Relaxed surfaces of SrNi2Pt3 (P6/mmm)

Miller indices refer to the conventional cell with roughly a = 5.4 Å, c = 4.1 Å. A slab's termination, or an adsorbate's site, needn't be the most stable one. Unless it was free, the lattice is the bulk crystal's, which may come from another functional.

A (20-21) slab (24 Ni, 36 Pt and 12 Sr atoms), relaxed in RPBE:
72
Lattice="9.8683 0 0 -3.0259 10.5017 0 0 0 27.7027" pbc="T T F"
Sr 3.306 0.952 7.886
Ni 6.806 4.796 8.526
Ni 5.373 10.092 8.469
Pt 0.23 1.525 8.821
Pt 4.444 4.044 8.76
Pt -0.62 4.056 8.8
Pt -1.404 6.745 8.803
Pt -2.023 9.331 8.817
Pt 2.952 9.461 8.786
Ni 1.839 3.522 9.107
Ni 0.424 8.497 9.086
Sr 6.896 1.976 9.736
Sr 5.275 7.221 9.687
Ni 0.538 5.843 10.201
Ni 1.886 0.545 10.505
Pt 3.581 2.456 10.773
Pt 2.913 5.103 10.795
Pt 7.809 5.102 10.843
Pt 2.147 7.73 10.795
Pt 1.301 10.321 10.767
Pt 6.25 10.318 10.806
Ni 5.361 4.351 11.095
Ni 3.792 9.668 11.159
Sr 0.387 2.994 11.808
Sr -1.108 8.172 11.781
Ni 5.354 1.523 12.425
Ni 3.8 6.797 12.547
Pt 7.042 3.446 12.837
Pt 1.314 6.066 12.779
Pt 6.26 6.071 12.833
Pt 5.515 8.696 12.845
Pt 2.883 0.832 12.855
Pt 7.813 0.833 12.851
Ni 0.415 0.101 13.137
Ni -1.142 5.374 13.209
Sr 3.833 3.93 13.834
Sr 2.287 9.207 13.869
Ni 7.262 7.763 14.493
Ni 8.732 2.535 14.565
Pt 6.263 1.804 14.847
Pt 1.333 1.802 14.851
Pt 0.605 4.441 14.857
Pt -0.139 7.066 14.87
Pt 4.806 7.071 14.923
Pt -0.922 9.691 14.865
Ni 2.32 6.34 15.156
Ni 3.792 1.112 15.278
Sr 7.228 4.965 15.922
Sr 5.733 10.143 15.895
Ni 2.329 3.469 16.543
Ni 0.76 8.786 16.608
Pt 5.565 0.179 16.929
Pt -0.129 2.819 16.896
Pt 4.819 2.815 16.936
Pt 3.974 5.407 16.908
Pt -1.689 8.035 16.86
Pt 3.208 8.034 16.907
Ni 7.26 2.09 17.198
Ni 5.582 7.294 17.501
Sr 2.25 0.66 17.967
Sr 0.846 5.916 18.016
Ni 5.696 4.64 18.617
Ni 4.282 9.615 18.596
Pt 8.916 1.11 18.882
Pt 3.169 3.676 18.916
Pt 8.143 3.805 18.886
Pt 7.524 6.392 18.9
Pt 1.676 9.093 18.943
Pt 6.74 9.081 18.903
Ni 0.747 3.045 19.234
Ni -0.686 8.341 19.176
Sr 5.84 1.683 19.817

A (20-21) slab with H added as an adsorbate (1 H, 24 Ni, 36 Pt and 12 Sr atoms), relaxed in RPBE with the first 37 atoms held:
73
Lattice="9.8683 0 0 -3.0259 10.5017 0 0 0 27.7027" pbc="T T F"
Sr 3.306 0.952 6.636
Ni 5.373 10.092 7.219
Ni 6.806 4.796 7.276
Pt 4.444 4.044 7.51
Pt -0.62 4.056 7.55
Pt 2.952 9.461 7.536
Pt 0.23 1.525 7.571
Pt -1.404 6.745 7.553
Pt -2.023 9.331 7.567
Ni 0.424 8.497 7.836
Ni 1.839 3.522 7.857
Sr 5.275 7.221 8.437
Sr 6.896 1.976 8.486
Ni 0.538 5.843 8.951
Ni 1.886 0.545 9.255
Pt 3.581 2.456 9.523
Pt 2.913 5.103 9.545
Pt 2.147 7.73 9.545
Pt 1.301 10.321 9.517
Pt 7.809 5.102 9.593
Pt 6.25 10.318 9.556
Ni 5.361 4.351 9.845
Ni 3.792 9.668 9.909
Sr -1.108 8.172 10.531
Sr 0.387 2.994 10.558
Ni 5.354 1.523 11.175
Ni 3.8 6.797 11.297
Pt 1.314 6.066 11.529
Pt 2.883 0.832 11.605
Pt 7.813 0.833 11.601
Pt 7.042 3.446 11.587
Pt 6.26 6.071 11.583
Pt 5.515 8.696 11.595
Ni 0.415 0.101 11.887
Ni -1.142 5.374 11.959
Sr 3.833 3.93 12.584
Sr 2.287 9.207 12.619
Ni 7.259 7.764 13.24
Ni 8.733 2.534 13.312
Pt 1.334 1.801 13.601
Pt 6.264 1.793 13.594
Pt 0.608 4.441 13.609
Pt -0.143 7.066 13.619
Pt -0.922 9.692 13.617
Pt 4.801 7.081 13.677
Ni 2.317 6.351 13.904
Ni 3.795 1.112 14.032
Sr 5.735 10.14 14.645
Sr 7.23 4.965 14.668
Ni 2.327 3.464 15.288
Ni 0.751 8.781 15.368
Pt -1.697 8.034 15.605
Pt 5.564 0.183 15.682
Pt -0.121 2.816 15.658
Pt 4.831 2.833 15.677
Pt 3.962 5.399 15.657
Pt 3.2 8.032 15.658
Ni 7.271 2.08 15.934
Ni 5.572 7.289 16.27
Sr 2.252 0.682 16.729
Sr 0.865 5.895 16.787
Ni 5.696 4.665 17.345
Ni 4.283 9.597 17.354
Pt 8.907 1.107 17.628
Pt 8.142 3.802 17.625
Pt 3.203 3.671 17.691
Pt 7.533 6.39 17.651
Pt 1.688 9.103 17.698
Pt 6.746 9.083 17.655
Ni -0.676 8.349 17.906
Ni 0.711 3.028 18.058
Sr 5.826 1.712 18.562
H 2.167 3.243 18.975

A (20-21) slab with H added as an adsorbate (1 H, 24 Ni, 36 Pt and 12 Sr atoms), relaxed in RPBE with the first 37 atoms held:
73
Lattice="9.8683 0 0 -3.0259 10.5017 0 0 0 27.7027" pbc="T T F"
Sr 3.306 0.952 6.636
Ni 5.373 10.092 7.219
Ni 6.806 4.796 7.276
Pt 4.444 4.044 7.51
Pt -0.62 4.056 7.55
Pt 2.952 9.461 7.536
Pt 0.23 1.525 7.571
Pt -1.404 6.745 7.553
Pt -2.023 9.331 7.567
Ni 0.424 8.497 7.836
Ni 1.839 3.522 7.857
Sr 5.275 7.221 8.437
Sr 6.896 1.976 8.486
Ni 0.538 5.843 8.951
Ni 1.886 0.545 9.255
Pt 3.581 2.456 9.523
Pt 2.913 5.103 9.545
Pt 2.147 7.73 9.545
Pt 1.301 10.321 9.517
Pt 7.809 5.102 9.593
Pt 6.25 10.318 9.556
Ni 5.361 4.351 9.845
Ni 3.792 9.668 9.909
Sr -1.108 8.172 10.531
Sr 0.387 2.994 10.558
Ni 5.354 1.523 11.175
Ni 3.8 6.797 11.297
Pt 1.314 6.066 11.529
Pt 2.883 0.832 11.605
Pt 7.813 0.833 11.601
Pt 7.042 3.446 11.587
Pt 6.26 6.071 11.583
Pt 5.515 8.696 11.595
Ni 0.415 0.101 11.887
Ni -1.142 5.374 11.959
Sr 3.833 3.93 12.584
Sr 2.287 9.207 12.619
Ni 7.267 7.761 13.235
Ni 8.731 2.54 13.32
Pt 1.333 1.808 13.595
Pt 6.262 1.803 13.595
Pt 0.607 4.44 13.607
Pt -0.139 7.066 13.622
Pt -0.918 9.69 13.609
Pt 4.808 7.069 13.676
Ni 2.321 6.341 13.904
Ni 3.791 1.115 14.025
Sr 5.734 10.14 14.634
Sr 7.233 4.968 14.697
Ni 2.335 3.472 15.291
Ni 0.749 8.777 15.372
Pt -1.702 8.036 15.607
Pt 5.558 0.173 15.672
Pt -0.127 2.82 15.657
Pt 4.828 2.818 15.689
Pt 3.977 5.409 15.67
Pt 3.194 8.031 15.652
Ni 7.269 2.064 15.937
Ni 5.567 7.316 16.253
Sr 2.253 0.666 16.703
Sr 0.839 5.909 16.778
Ni 4.288 9.605 17.34
Ni 5.678 4.64 17.395
Pt 8.918 1.103 17.626
Pt 6.748 9.095 17.645
Pt 3.164 3.673 17.664
Pt 8.148 3.768 17.68
Pt 7.513 6.441 17.701
Pt 1.691 9.101 17.703
Ni -0.674 8.368 17.897
Ni 0.756 3.024 17.985
Sr 5.832 1.672 18.559
H 7.005 4.879 18.577

A (20-21) slab with S added as an adsorbate (24 Ni, 36 Pt, 1 S and 12 Sr atoms), relaxed in RPBE with the first 37 atoms held:
73
Lattice="9.8683 0 0 -3.0259 10.5017 0 0 0 27.7027" pbc="T T F"
Sr 3.306 0.952 6.636
Ni 5.373 10.092 7.219
Ni 6.806 4.796 7.276
Pt 4.444 4.044 7.51
Pt -0.62 4.056 7.55
Pt 2.952 9.461 7.536
Pt 0.23 1.525 7.571
Pt -1.404 6.745 7.553
Pt -2.023 9.331 7.567
Ni 0.424 8.497 7.836
Ni 1.839 3.522 7.857
Sr 5.275 7.221 8.437
Sr 6.896 1.976 8.486
Ni 0.538 5.843 8.951
Ni 1.886 0.545 9.255
Pt 3.581 2.456 9.523
Pt 2.913 5.103 9.545
Pt 2.147 7.73 9.545
Pt 1.301 10.321 9.517
Pt 7.809 5.102 9.593
Pt 6.25 10.318 9.556
Ni 5.361 4.351 9.845
Ni 3.792 9.668 9.909
Sr -1.108 8.172 10.531
Sr 0.387 2.994 10.558
Ni 5.354 1.523 11.175
Ni 3.8 6.797 11.297
Pt 1.314 6.066 11.529
Pt 2.883 0.832 11.605
Pt 7.813 0.833 11.601
Pt 7.042 3.446 11.587
Pt 6.26 6.071 11.583
Pt 5.515 8.696 11.595
Ni 0.415 0.101 11.887
Ni -1.142 5.374 11.959
Sr 3.833 3.93 12.584
Sr 2.287 9.207 12.619
Ni 7.258 7.76 13.244
Ni 8.731 2.528 13.321
Pt 1.329 1.798 13.614
Pt 6.262 1.793 13.593
Pt 0.603 4.434 13.619
Pt -0.14 7.065 13.619
Pt -0.927 9.691 13.618
Pt 4.802 7.089 13.673
Ni 2.317 6.336 13.901
Ni 3.782 1.108 14.046
Sr 5.734 10.138 14.649
Sr 7.232 4.958 14.664
Ni 2.337 3.451 15.295
Ni 0.746 8.783 15.363
Pt 3.956 5.413 15.646
Pt -1.696 8.031 15.605
Pt 3.187 8.029 15.645
Pt 5.554 0.178 15.691
Pt -0.117 2.803 15.688
Pt 4.844 2.832 15.65
Ni 7.26 2.067 15.944
Ni 5.563 7.282 16.259
Sr 2.237 0.668 16.789
Sr 0.856 5.861 16.783
Ni 5.696 4.672 17.351
Ni 4.264 9.575 17.359
Pt 8.858 1.069 17.638
Pt 3.294 3.702 17.648
Pt 8.12 3.78 17.63
Pt 7.534 6.37 17.637
Pt 1.681 9.067 17.692
Pt 6.728 9.054 17.655
Ni -0.688 8.321 17.915
Ni 0.664 2.925 18.167
Sr 5.751 1.693 18.615
S 2.384 2.637 19.422

A (20-21) slab with S added as an adsorbate (24 Ni, 36 Pt, 1 S and 12 Sr atoms), relaxed in RPBE with the first 37 atoms held:
73
Lattice="9.8683 0 0 -3.0259 10.5017 0 0 0 27.7027" pbc="T T F"
Sr 3.306 0.952 6.636
Ni 5.373 10.092 7.219
Ni 6.806 4.796 7.276
Pt 4.444 4.044 7.51
Pt -0.62 4.056 7.55
Pt 2.952 9.461 7.536
Pt 0.23 1.525 7.571
Pt -1.404 6.745 7.553
Pt -2.023 9.331 7.567
Ni 0.424 8.497 7.836
Ni 1.839 3.522 7.857
Sr 5.275 7.221 8.437
Sr 6.896 1.976 8.486
Ni 0.538 5.843 8.951
Ni 1.886 0.545 9.255
Pt 3.581 2.456 9.523
Pt 2.913 5.103 9.545
Pt 2.147 7.73 9.545
Pt 1.301 10.321 9.517
Pt 7.809 5.102 9.593
Pt 6.25 10.318 9.556
Ni 5.361 4.351 9.845
Ni 3.792 9.668 9.909
Sr -1.108 8.172 10.531
Sr 0.387 2.994 10.558
Ni 5.354 1.523 11.175
Ni 3.8 6.797 11.297
Pt 1.314 6.066 11.529
Pt 2.883 0.832 11.605
Pt 7.813 0.833 11.601
Pt 7.042 3.446 11.587
Pt 6.26 6.071 11.583
Pt 5.515 8.696 11.595
Ni 0.415 0.101 11.887
Ni -1.142 5.374 11.959
Sr 3.833 3.93 12.584
Sr 2.287 9.207 12.619
Ni 7.264 7.756 13.242
Ni 8.72 2.546 13.337
Pt 1.324 1.81 13.582
Pt 6.258 1.803 13.599
Pt 0.598 4.442 13.609
Pt -0.144 7.06 13.627
Pt -0.91 9.681 13.6
Pt 4.805 7.069 13.677
Ni 2.314 6.344 13.899
Ni 3.779 1.121 14.027
Sr 5.729 10.142 14.622
Sr 7.216 4.962 14.733
Ni 2.333 3.472 15.266
Ni 0.73 8.765 15.388
Pt -1.72 8.002 15.611
Pt 3.181 8.027 15.647
Pt 5.547 0.176 15.673
Pt -0.134 2.844 15.667
Pt 4.83 2.821 15.701
Pt 3.976 5.409 15.674
Ni 7.27 2.057 15.943
Ni 5.56 7.339 16.239
Sr 2.238 0.665 16.684
Sr 0.818 5.898 16.785
Ni 4.282 9.603 17.328
Ni 5.538 4.621 17.522
Pt 8.919 1.079 17.61
Pt 3.106 3.654 17.64
Pt 6.744 9.115 17.63
Pt 8.187 3.698 17.736
Pt 1.699 9.098 17.704
Pt 7.473 6.52 17.783
Ni -0.663 8.385 17.883
Ni 0.752 2.996 18.022
Sr 5.804 1.646 18.584
S 6.844 4.836 19.227

A (10-10) slab (12 Ni, 18 Pt and 6 Sr atoms), relaxed in r2SCAN with the first 12 atoms held:
36
Lattice="5.3936 0 0 0 8.0519 0 0 0 27.856" pbc="T T F"
Ni 2.697 0 12.371
Ni 2.697 4.026 12.371
Pt 1.348 2.013 13.149
Pt 4.045 2.013 13.149
Pt 1.348 6.039 13.149
Pt 4.045 6.039 13.149
Ni 0 0 13.928
Ni 0 4.026 13.928
Sr 2.697 0 15.485
Pt 0 2.013 15.485
Sr 2.697 4.026 15.485
Pt 0 6.039 15.485
Ni 0 0 7.871
Ni 0 4.026 7.871
Pt 1.324 2.013 8.54
Pt 4.07 2.013 8.54
Pt 1.324 6.039 8.54
Pt 4.07 6.039 8.54
Ni 2.697 0 9.069
Ni 2.697 4.026 9.069
Sr 0 0 10.836
Pt 2.697 2.013 10.83
Sr 0 4.026 10.836
Pt 2.697 6.039 10.83
Ni 0 0 17.053
Ni 0 4.026 17.053
Pt 1.355 2.013 17.811
Pt 4.038 2.013 17.811
Pt 1.355 6.039 17.811
Pt 4.038 6.039 17.811
Ni 2.697 0 18.654
Ni 2.697 4.026 18.654
Sr 0 0 20.101
Sr 0 4.026 20.101
Pt 2.697 2.013 20.166
Pt 2.697 6.039 20.166

A (20-21) slab (24 Ni, 36 Pt and 12 Sr atoms, net moment 1.2 μB), relaxed in r2SCAN:
72
Lattice="9.6914 0 0 -3.0017 10.3612 0 0 0 27.5211" pbc="T T F"
Sr 6.618 10.342 7.872
Ni 1.897 8.989 8.402
Ni 3.322 3.761 8.467
Pt 6.572 0.53 8.775
Pt 1.01 3.013 8.756
Pt 5.723 3.03 8.774
Pt 4.944 5.689 8.775
Pt 4.334 8.247 8.767
Pt -0.471 8.374 8.779
Ni 6.752 7.409 9.043
Ni 8.148 2.517 9.073
Sr 3.411 0.979 9.714
Sr 1.795 6.15 9.665
Ni 6.854 4.796 10.141
Ni 5.154 9.918 10.454
Pt 0.127 1.447 10.732
Pt -2.135 9.198 10.721
Pt 2.739 9.2 10.735
Pt -0.507 4.066 10.765
Pt 4.282 4.059 10.775
Pt -1.264 6.654 10.762
Ni 1.882 3.305 11.046
Ni 0.318 8.578 11.104
Sr 6.681 1.97 11.749
Sr 5.192 7.084 11.722
Ni 1.855 0.516 12.367
Ni 0.313 5.719 12.511
Pt 7.56 4.997 12.691
Pt 3.517 2.417 12.755
Pt 2.74 5.006 12.754
Pt 1.997 7.599 12.762
Pt 1.284 10.202 12.768
Pt 6.12 10.2 12.78
Ni 5.155 4.313 13.139
Ni 3.696 9.473 13.071
Sr 0.362 2.889 13.747
Sr -1.177 8.106 13.774
Ni 3.722 6.682 14.382
Ni 5.181 1.522 14.45
Pt 2.757 0.795 14.741
Pt 7.593 0.793 14.754
Pt 6.88 3.396 14.759
Pt 1.317 5.998 14.83
Pt 6.137 5.989 14.767
Pt 5.36 8.578 14.766
Ni -1.127 5.276 15.01
Ni 0.333 0.117 15.154
Sr 3.684 3.911 15.799
Sr 2.196 9.025 15.772
Ni 8.559 2.417 16.417
Ni 6.995 7.69 16.475
Pt 4.595 6.936 16.746
Pt 1.32 1.797 16.8
Pt 6.138 1.795 16.787
Pt 0.449 4.341 16.759
Pt -0.308 6.928 16.756
Pt -0.942 9.547 16.789
Ni 3.723 1.077 17.067
Ni 2.023 6.198 17.38
Sr 5.466 10.016 17.807
Sr 7.082 4.844 17.856
Ni 0.728 8.478 18.448
Ni 2.125 3.585 18.478
Pt 5.306 0.104 18.746
Pt -0.343 2.621 18.743
Pt 3.933 5.306 18.746
Pt 3.154 7.965 18.747
Pt 4.543 2.748 18.754
Pt -1.825 7.982 18.765
Ni 6.979 2.006 19.119
Ni 5.555 7.233 19.055
Sr 2.259 0.652 19.649

A (11-21) slab (20 Ni, 30 Pt and 10 Sr atoms, net moment 0.4 μB), relaxed in r2SCAN:
60
Lattice="9.342 0 0 0 9.6914 0 0 0 26.6029" pbc="T T F"
Pt 0 3.121 7.955
Sr 0 0.009 8.783
Ni 1.471 4.893 8.805
Sr 4.671 4.886 8.782
Ni 7.871 4.893 8.805
Ni 3.252 9.676 8.833
Ni 6.09 9.676 8.833
Pt 2.314 2.434 8.863
Pt 7.028 2.434 8.863
Pt 2.407 7.364 8.918
Pt 6.935 7.364 8.918
Pt 4.671 1.758 9.896
Pt 0 6.61 9.936
Ni 3.114 3.366 11.046
Ni 6.228 3.366 11.046
Pt 2.371 0.903 11.058
Pt 6.971 0.903 11.058
Sr 0 3.334 11.094
Pt 2.307 5.753 11.058
Pt 7.035 5.753 11.058
Ni 1.567 8.206 11.089
Sr 4.671 8.186 11.122
Ni 7.775 8.206 11.089
Pt 0 0.184 12.182
Pt 4.671 5.035 12.152
Ni 1.581 1.844 13.301
Sr 4.671 1.844 13.301
Ni 7.761 1.844 13.301
Pt 2.342 4.259 13.292
Pt 7 4.259 13.292
Sr 0 6.69 13.301
Ni 3.097 6.69 13.301
Ni 6.245 6.69 13.301
Pt 2.342 9.121 13.31
Pt 7 9.121 13.31
Pt 0 3.504 14.421
Pt 4.671 8.344 14.451
Sr 0 0.354 15.509
Pt 2.371 2.785 15.545
Pt 6.971 2.785 15.545
Ni 1.567 5.174 15.514
Sr 4.671 5.193 15.481
Ni 7.775 5.174 15.514
Pt 2.307 7.626 15.545
Pt 7.035 7.626 15.545
Ni 3.114 0.322 15.557
Ni 6.228 0.322 15.557
Pt 4.671 1.93 16.707
Pt 0 6.769 16.667
Pt 2.314 1.254 17.74
Pt 7.028 1.254 17.74
Pt 2.407 6.015 17.685
Pt 6.935 6.015 17.685
Sr 0 3.679 17.82
Ni 3.252 3.703 17.769
Ni 6.09 3.703 17.769
Ni 1.471 8.486 17.798
Sr 4.671 8.494 17.821
Ni 7.871 8.486 17.798
Pt 0 0.567 18.648

A (30-31) slab (32 Ni, 48 Pt and 16 Sr atoms, net moment 2.6 μB), relaxed in r2SCAN:
96
Lattice="5.3936 0 0 0 25.8992 0 0 0 27.0175" pbc="T T F"
Pt 2.697 1.888 7.771
Sr 0 3.643 8.427
Ni 2.697 8.06 8.5
Pt 1.317 10.177 8.524
Pt 4.077 10.177 8.524
Ni 0 21.007 8.515
Pt 1.38 23.147 8.498
Pt 4.014 23.147 8.498
Ni 2.697 25.341 8.456
Ni 0 12.343 8.604
Sr 2.697 16.67 8.567
Pt 2.697 5.726 9.177
Pt 0 18.65 9.172
Ni 2.697 11.973 9.589
Ni 0 24.864 9.67
Ni 2.697 3.244 9.847
Pt 1.357 1.063 9.912
Pt 4.037 1.063 9.912
Sr 0 7.544 9.901
Pt 1.315 14.061 9.883
Pt 4.078 14.061 9.883
Ni 0 16.165 9.914
Sr 2.697 20.525 9.903
Pt 0 22.343 10.644
Pt 2.697 9.385 10.658
Pt 1.346 4.775 11.331
Pt 4.048 4.775 11.331
Ni 2.697 6.942 11.338
Sr 0 11.256 11.345
Pt 1.348 17.749 11.346
Pt 4.046 17.749 11.346
Ni 0 19.902 11.331
Sr 2.697 24.207 11.321
Ni 0 2.626 11.351
Ni 2.697 15.582 11.355
Pt 0 0.142 12.018
Pt 2.697 13.1 11.993
Sr 2.697 2.055 12.775
Ni 0 6.38 12.811
Pt 1.346 8.529 12.81
Pt 4.048 8.529 12.81
Ni 2.697 10.686 12.817
Sr 0 15.017 12.782
Ni 2.697 19.338 12.819
Pt 1.347 21.487 12.807
Pt 4.047 21.487 12.807
Ni 0 23.632 12.816
Pt 0 3.943 13.508
Pt 2.697 16.902 13.51
Ni 0 1.507 14.199
Sr 2.697 5.827 14.236
Ni 0 10.158 14.2
Pt 1.351 12.315 14.208
Pt 4.043 12.315 14.208
Ni 2.697 14.465 14.206
Sr 0 18.79 14.242
Ni 2.697 23.112 14.202
Pt 1.35 25.257 14.21
Pt 4.043 25.257 14.21
Pt 0 7.744 15.024
Pt 2.697 20.703 15
Ni 2.697 0.943 15.686
Pt 1.349 3.096 15.672
Pt 4.045 3.096 15.672
Ni 0 5.263 15.662
Sr 2.697 9.589 15.672
Ni 0 13.902 15.68
Pt 1.351 16.069 15.686
Pt 4.042 16.069 15.686
Ni 2.697 18.218 15.666
Sr 0 22.537 15.697
Pt 0 11.459 16.359
Pt 2.697 24.401 16.373
Sr 0 0.319 17.115
Ni 2.697 4.679 17.104
Pt 1.382 6.784 17.134
Pt 4.012 6.784 17.134
Sr 2.697 13.301 17.117
Pt 1.34 19.782 17.105
Pt 4.053 19.782 17.105
Ni 0 17.6 17.171
Ni 2.697 21.88 17.348
Ni 0 8.872 17.428
Pt 2.697 2.195 17.846
Pt 0 15.118 17.84
Ni 2.697 8.502 18.413
Sr 0 4.175 18.45
Pt 1.38 10.668 18.494
Pt 4.014 10.668 18.494
Ni 0 12.785 18.518
Pt 1.317 23.597 18.52
Pt 4.077 23.597 18.52
Ni 2.697 25.737 18.502
Sr 2.697 17.202 18.59
Ni 0 21.403 18.561
Pt 0 18.956 19.247

A (10-11) slab (16 Ni, 24 Pt and 8 Sr atoms), relaxed in r2SCAN with the first 16 atoms held:
48
Lattice="5.3936 0 0 0 12.3331 0 0 0 26.5817" pbc="T T F"
Pt 2.697 3.943 11.258
Pt 0 10.109 11.258
Ni 0 0.27 11.766
Ni 2.697 6.436 11.766
Pt 1.348 2.174 12.783
Pt 4.045 2.174 12.783
Sr 0 5.257 12.783
Pt 1.348 8.34 12.783
Pt 4.045 8.34 12.783
Sr 2.697 11.423 12.783
Ni 2.697 4.077 13.799
Ni 0 10.244 13.799
Pt 0 0.404 14.307
Pt 2.697 6.571 14.307
Ni 0 2.898 14.816
Ni 2.697 9.065 14.816
Ni 0 5.212 7.758
Ni 2.697 11.378 7.758
Pt 2.697 1.471 8.364
Pt 0 7.637 8.364
Ni 2.697 3.881 8.638
Ni 0 10.047 8.638
Sr 0 2.598 9.701
Pt 1.356 5.712 9.747
Pt 4.038 5.712 9.747
Sr 2.697 8.764 9.701
Pt 1.341 11.879 9.747
Pt 4.053 11.879 9.747
Ni 2.697 1.45 10.797
Ni 0 7.616 10.797
Sr 2.697 1.726 15.808
Pt 1.352 4.788 15.838
Pt 4.042 4.788 15.838
Sr 0 7.893 15.808
Pt 1.345 10.954 15.838
Pt 4.049 10.954 15.838
Ni 0 0.538 16.842
Ni 2.697 6.705 16.842
Pt 0 3.075 17.405
Pt 2.697 9.241 17.405
Ni 0 5.592 17.831
Ni 2.697 11.759 17.831
Pt 1.366 1.265 18.789
Pt 4.028 1.265 18.789
Sr 2.697 4.299 18.84
Pt 1.331 7.431 18.789
Pt 4.063 7.431 18.789
Sr 0 10.465 18.84

A (11-20) slab (16 Ni, 24 Pt and 8 Sr atoms), relaxed in r2SCAN:
48
Lattice="8.0519 0 0 0 9.342 0 0 0 26.1872" pbc="T T F"
Pt 6.039 2.323 7.828
Pt 2.013 7.019 7.828
Ni -0.001 1.476 9.06
Ni 4.026 1.476 9.058
Sr 0 4.671 9.06
Sr 4.026 4.671 9.062
Ni 0.001 7.866 9.06
Ni 4.026 7.866 9.058
Pt 2.013 0.047 9.156
Pt 6.039 9.295 9.156
Pt 6.038 2.329 10.427
Pt 2.014 2.358 10.362
Pt 2.014 7.013 10.427
Pt 6.038 6.984 10.362
Ni 0.014 3.116 11.727
Ni 4.012 3.116 11.729
Pt 2.013 4.683 11.7
Pt 6.039 4.659 11.7
Ni 4.04 6.226 11.729
Ni 8.037 6.226 11.727
Sr 0 0 11.804
Sr 4.026 0 11.803
Pt 6.039 2.301 13.082
Pt 2.012 2.37 13.105
Pt 2.012 7.041 13.082
Pt 6.039 6.972 13.105
Sr 0 4.671 14.383
Sr 4.026 4.671 14.384
Pt 2.013 0.012 14.487
Ni 4.04 1.555 14.458
Ni 8.037 1.555 14.46
Ni 0.014 7.787 14.46
Ni 4.012 7.787 14.458
Pt 6.039 9.33 14.487
Pt 2.014 2.342 15.761
Pt 6.038 2.313 15.825
Pt 2.014 7.029 15.825
Pt 6.038 7 15.761
Pt 6.039 4.624 17.031
Pt 2.013 4.718 17.031
Sr 0 0 17.127
Sr 4.026 0 17.125
Ni 0.001 3.195 17.127
Ni 4.026 3.195 17.129
Ni -0.001 6.147 17.127
Ni 4.026 6.147 17.129
Pt 2.013 2.348 18.359
Pt 6.039 6.994 18.359

A (21-31) slab (28 Ni, 42 Pt and 14 Sr atoms, net moment 0.2 μB), relaxed in r2SCAN:
84
Lattice="9.6914 0 0 -3.688 12.9459 0 0 0 26.7179" pbc="T T F"
Pt 2.902 12.099 7.791
Ni 6.348 3.787 8.13
Ni 4.57 10.3 8.122
Sr 0.025 0.073 8.511
Sr -1.735 6.517 8.544
Pt 8.674 3.226 8.571
Pt 2.141 9.656 8.618
Pt 6.869 9.661 8.569
Pt 3.986 3.182 8.671
Ni 1.535 2.843 9.02
Ni -0.284 9.284 9.058
Pt 3.109 0.845 9.353
Pt 1.333 7.329 9.39
Ni 0.997 11.774 9.41
Ni 2.891 5.245 9.495
Sr 6.307 1.489 10.096
Pt 0.493 4.851 10.122
Pt 5.377 4.853 10.12
Sr 4.461 7.966 10.112
Pt -1.342 11.311 10.12
Pt 3.555 11.283 10.193
Ni 5.962 10.675 10.642
Ni 7.796 4.215 10.653
Pt -0.147 2.339 10.933
Pt -1.981 8.816 10.943
Ni 1.516 0.465 11.223
Ni -0.311 6.949 11.238
Pt 2.117 6.291 11.732
Pt 6.937 6.353 11.717
Pt 0.264 12.777 11.72
Pt 5.101 12.812 11.746
Sr 3.003 3.104 11.761
Sr 1.162 9.597 11.753
Ni 4.535 5.788 12.307
Ni 2.689 12.273 12.326
Pt 6.181 3.89 12.553
Pt 4.33 10.34 12.554
Ni 7.848 1.991 12.813
Ni 6.005 8.461 12.823
Pt 0.581 1.417 13.356
Pt 5.424 1.426 13.354
Sr -0.343 4.653 13.359
Pt -1.267 7.889 13.362
Pt 3.581 7.881 13.364
Sr -2.187 11.126 13.359
Ni 3 0.845 13.895
Ni 1.157 7.315 13.905
Pt 2.824 5.417 14.165
Pt 0.987 11.913 14.163
Ni 4.47 3.519 14.411
Ni 2.628 9.979 14.392
Pt 2.068 2.954 15.001
Pt 6.888 3.016 14.986
Sr 6.002 6.202 14.956
Pt 0.217 9.44 14.972
Pt 5.053 9.475 14.997
Sr 4.155 12.656 14.964
Ni -0.375 2.358 15.48
Ni -2.203 8.842 15.495
Pt 1.295 0.491 15.775
Pt -0.539 6.968 15.785
Ni 1.209 5.092 16.065
Ni -0.645 11.578 16.076
Pt 1.762 10.97 16.524
Sr 4.544 1.341 16.605
Pt -1.179 4.456 16.596
Pt 3.628 4.454 16.598
Sr 2.698 7.818 16.622
Pt -3.033 10.941 16.598
Ni 6.114 4.062 17.223
Pt 7.672 1.978 17.328
Ni 4.32 10.479 17.308
Pt 5.897 8.462 17.365
Ni 9.289 0.023 17.66
Ni 7.47 6.464 17.698
Pt 5.02 6.125 18.047
Pt 0.331 6.081 18.147
Pt -1.552 12.591 18.149
Pt 3.176 12.596 18.1
Sr 1.049 2.79 18.174
Sr -0.711 9.233 18.207
Ni 2.657 5.52 18.588
Ni 0.747 11.952 18.595
Pt 2.415 10.154 18.927
